Relaxed structures from a DFT study of gaseous Ga(MeCp)Me; name: methyl(methylcyclopentadienyl)gallium

They can include metastable forms and fragments. An ion may have rearranged or come apart. Learned potentials proposed many of the starting structures.

The neutral form of Ga(MeCp)Me (7 C, 1 Ga and 10 H atoms, doublet), relaxed in ωB97X-D3(BJ):
18
pbc="F F F"
Ga -0.674 -1.272 0.002
C 1.506 -0.422 0.144
C 0.532 0.619 0.215
C 0.3 1.699 -0.804
C -0.145 0.464 1.462
C 0.494 -0.587 2.195
C 1.505 -1.128 1.39
H 2.202 -0.575 -0.682
H -0.749 2.031 -0.809
H 0.554 1.357 -1.819
H 0.927 2.578 -0.582
H -0.941 1.114 1.83
H 0.193 -0.946 3.18
H 2.132 -1.987 1.632
C -1.809 -0.804 -1.621
H -2.436 0.067 -1.375
H -1.144 -0.553 -2.462
H -2.449 -1.655 -1.895

The cation of Ga(MeCp)Me (7 C, 1 Ga and 10 H atoms, charge +1, singlet), relaxed in ωB97X-D3(BJ):
18
pbc="F F F"
Ga 0.218 0.613 -0.748
C 0.869 0.05 1.227
C -0.255 -0.771 0.869
C -0.284 -2.271 0.816
C -1.361 0.115 0.631
C -0.93 1.464 0.87
C 0.45 1.424 1.239
H 1.867 -0.315 1.472
H -1.027 -2.636 0.093
H 0.7 -2.686 0.557
H -0.562 -2.66 1.808
H -2.366 -0.192 0.34
H -1.545 2.36 0.779
H 1.077 2.284 1.48
C 0.717 0.781 -2.598
H 1.758 1.127 -2.661
H 0.054 1.509 -3.085
H 0.619 -0.197 -3.088

The anion of Ga(MeCp)Me (7 C, 1 Ga and 10 H atoms, charge -1, singlet), relaxed in ωB97X-D3(BJ):
18
pbc="F F F"
Ga -1.811 -0.169 -0.129
C 1.128 -1.664 -0.116
C 1.154 -0.41 -0.758
C 1.613 -0.14 -2.168
C 0.584 0.543 0.13
C 0.221 -0.139 1.337
C 0.542 -1.505 1.165
H 1.436 -2.612 -0.567
H 2.019 0.881 -2.273
H 0.786 -0.241 -2.894
H 2.404 -0.847 -2.472
H 0.525 1.621 -0.041
H -0.183 0.326 2.239
H 0.37 -2.299 1.898
C -2.575 1.447 0.995
H -3.49 1.849 0.517
H -2.863 1.08 2.001
H -1.86 2.28 1.136
